Relaxed structures: Fm-3m Pd(111) on R3m GeTe(11-20)

11 cells of Pd(111) on 3 of GeTe(11-20), with [21-3] along [1-102]; the film is strained by +4.8% and +2.6% in the plane and −3.2% along its normal. The learned potential PET-MAD placed the film on the substrate, for up to three pairs of terminations. DFT then relaxed up to 6 Å on each side of the interface, with the rest of the substrate held and the rest of the film rigid, and the same atoms of each slab alone.

The interface (Ge33Pd66Te33), relaxed in r2SCAN+rVV10:
132
Lattice="4.6005 6.0019 0 -8.358 6.0019 0 0 0 48" pbc="T T F"
Te -0.215 2.761 7.078
Te -4.253 8.762 7.078
Te 0.066 8.762 7.078
Ge -4.338 6.07 7.347
Ge -0.019 6.07 7.347
Ge 4.301 6.07 7.347
Ge -2.24 2.937 8.958
Ge 2.08 2.937 8.958
Ge -1.959 8.939 8.958
Te -6.555 5.783 9.151
Te -2.236 5.783 9.151
Te 2.084 5.783 9.151
Te -0.178 2.795 11.344
Te -4.216 8.796 11.344
Te 0.103 8.796 11.344
Ge -0.087 0.078 11.423
Ge -4.125 6.08 11.423
Ge 0.194 6.08 11.423
Ge -2.038 2.988 13.408
Ge 2.281 2.988 13.408
Te -6.506 5.795 13.408
Te -2.186 5.795 13.408
Te 2.133 5.795 13.408
Ge -1.757 8.99 13.408
Te -0.167 2.794 15.496
Ge -4.057 5.989 15.496
Ge 0.262 5.989 15.496
Ge 4.582 5.989 15.496
Te -4.206 8.796 15.496
Te 0.114 8.796 15.496
Ge -2.038 2.988 17.584
Ge 2.281 2.988 17.584
Te -6.506 5.795 17.584
Te -2.186 5.795 17.584
Te 2.133 5.795 17.584
Ge -1.757 8.99 17.584
Te -0.167 2.794 19.673
Ge -4.057 5.989 19.673
Ge 0.262 5.989 19.673
Ge 4.582 5.989 19.673
Te -4.206 8.796 19.673
Te 0.114 8.796 19.673
Ge -2.038 2.988 21.761
Ge 2.281 2.988 21.761
Te -6.506 5.795 21.761
Te -2.186 5.795 21.761
Te 2.133 5.795 21.761
Ge -1.757 8.99 21.761
Ge 4.492 6.02 23.846
Te -0.206 2.817 23.901
Ge -4.037 6.01 23.892
Ge 0.113 6.014 23.943
Te -4.227 8.819 23.881
Te 0.119 8.808 23.863
Te -6.42 5.86 25.806
Ge -1.939 9.071 25.84
Te -2.175 5.83 25.908
Te 2.155 5.877 25.896
Ge -2.129 3.044 25.966
Ge 2.204 3.125 26.054
Te -4.071 9.135 27.931
Te -0.148 3.233 28.047
Te -0.235 8.451 28.025
Ge -4.035 5.482 28.316
Ge -7.267 6.066 28.364
Ge 1.963 6.025 28.646
Pd -4.29 11.082 29.788
Pd -2.093 9.039 29.92
Pd 0.644 1.697 30.027
Pd -0.087 6.761 30.005
Pd -2.035 1.693 30.124
Pd -3.891 3.708 30.061
Pd -1.273 4.303 30.078
Pd 1.428 4.308 30.121
Pd -5.727 5.695 30.101
Pd -2.934 6.454 30.147
Pd -4.975 8.333 30.159
Pd 2.807 5.77 32.175
Pd -3.639 9.585 32.2
Pd -0.797 2.567 32.297
Pd 1.929 2.953 32.346
Pd -5.492 4.112 32.295
Pd -2.711 4.71 32.298
Pd 0.067 5.276 32.303
Pd -7.404 6.254 32.258
Pd -4.579 6.83 32.341
Pd -1.733 7.46 32.296
Pd 0.989 7.991 32.308
Pd -0.556 0.891 34.423
Pd 3.153 4.18 34.413
Pd 1.308 6.349 34.446
Pd -3.355 7.997 34.443
Pd -2.456 10.695 34.437
Pd -2.386 3.091 34.457
Pd 0.385 3.636 34.466
Pd -4.263 5.243 34.469
Pd -1.489 5.816 34.46
Pd -6.143 7.397 34.469
Pd -0.562 8.533 34.478
Pd 0.679 2.01 36.601
Pd -3.957 3.647 36.601
Pd -1.182 4.192 36.601
Pd 1.592 4.738 36.601
Pd -5.818 5.829 36.601
Pd -3.044 6.375 36.601
Pd -0.269 6.92 36.601
Pd 2.505 7.466 36.601
Pd -4.905 8.557 36.601
Pd -2.131 9.103 36.601
Pd -3.992 11.285 36.601
Pd -0.87 2.564 38.747
Pd 1.904 3.109 38.747
Pd -5.506 4.201 38.747
Pd -2.731 4.746 38.747
Pd 0.043 5.292 38.747
Pd 2.817 5.838 38.747
Pd -7.367 6.383 38.747
Pd -4.592 6.929 38.747
Pd -1.818 7.474 38.747
Pd 0.956 8.02 38.747
Pd -3.679 9.657 38.747
Pd -0.556 0.939 40.92
Pd -2.417 3.121 40.92
Pd 0.357 3.667 40.92
Pd 3.131 4.212 40.92
Pd -4.279 5.304 40.92
Pd -1.504 5.849 40.92
Pd 1.27 6.395 40.92
Pd -6.14 7.486 40.92
Pd -3.365 8.032 40.92
Pd -0.591 8.578 40.92
Pd -2.452 10.76 40.92

The strained slab of Fm-3m Pd(111) alone (Pd66), relaxed in r2SCAN+rVV10:
66
Lattice="4.6005 6.0019 0 -8.358 6.0019 0 0 0 24" pbc="T T F"
Pd 0.68 1.933 6.61
Pd -3.954 3.571 6.607
Pd -1.18 4.112 6.608
Pd 1.592 4.662 6.609
Pd -5.815 5.756 6.608
Pd -3.039 6.296 6.607
Pd -0.268 6.847 6.609
Pd 2.507 7.387 6.609
Pd -4.905 8.479 6.611
Pd -2.129 9.03 6.609
Pd -3.991 11.207 6.61
Pd -0.88 2.505 8.781
Pd 1.894 3.052 8.781
Pd -5.513 4.144 8.78
Pd -2.74 4.688 8.779
Pd 0.033 5.237 8.78
Pd 2.808 5.779 8.782
Pd -7.377 6.325 8.782
Pd -4.6 6.87 8.782
Pd -1.828 7.418 8.78
Pd 0.948 7.964 8.781
Pd -3.687 9.599 8.783
Pd -0.574 0.892 10.925
Pd -2.435 3.073 10.926
Pd 0.338 3.622 10.924
Pd 3.114 4.166 10.925
Pd -4.294 5.257 10.925
Pd -1.523 5.802 10.923
Pd 1.251 6.35 10.925
Pd -6.158 7.44 10.925
Pd -3.382 7.985 10.925
Pd -0.609 8.53 10.924
Pd -2.467 10.714 10.926
Pd 0.649 2.001 13.074
Pd -3.987 3.638 13.074
Pd -1.213 4.183 13.074
Pd 1.562 4.729 13.074
Pd -5.848 5.82 13.074
Pd -3.074 6.366 13.074
Pd -0.299 6.911 13.074
Pd 2.475 7.457 13.074
Pd -4.935 8.548 13.074
Pd -2.161 9.094 13.074
Pd -4.022 11.276 13.074
Pd -0.9 2.555 15.22
Pd 1.874 3.1 15.22
Pd -5.536 4.192 15.22
Pd -2.761 4.737 15.22
Pd 0.013 5.283 15.22
Pd 2.787 5.829 15.22
Pd -7.397 6.374 15.22
Pd -4.623 6.92 15.22
Pd -1.848 7.466 15.22
Pd 0.926 8.011 15.22
Pd -3.709 9.648 15.22
Pd -0.586 0.93 17.393
Pd -2.447 3.112 17.393
Pd 0.327 3.658 17.393
Pd 3.101 4.204 17.393
Pd -4.309 5.295 17.393
Pd -1.534 5.84 17.393
Pd 1.24 6.386 17.393
Pd -6.17 7.477 17.393
Pd -3.396 8.023 17.393
Pd -0.621 8.569 17.393
Pd -2.482 10.751 17.393
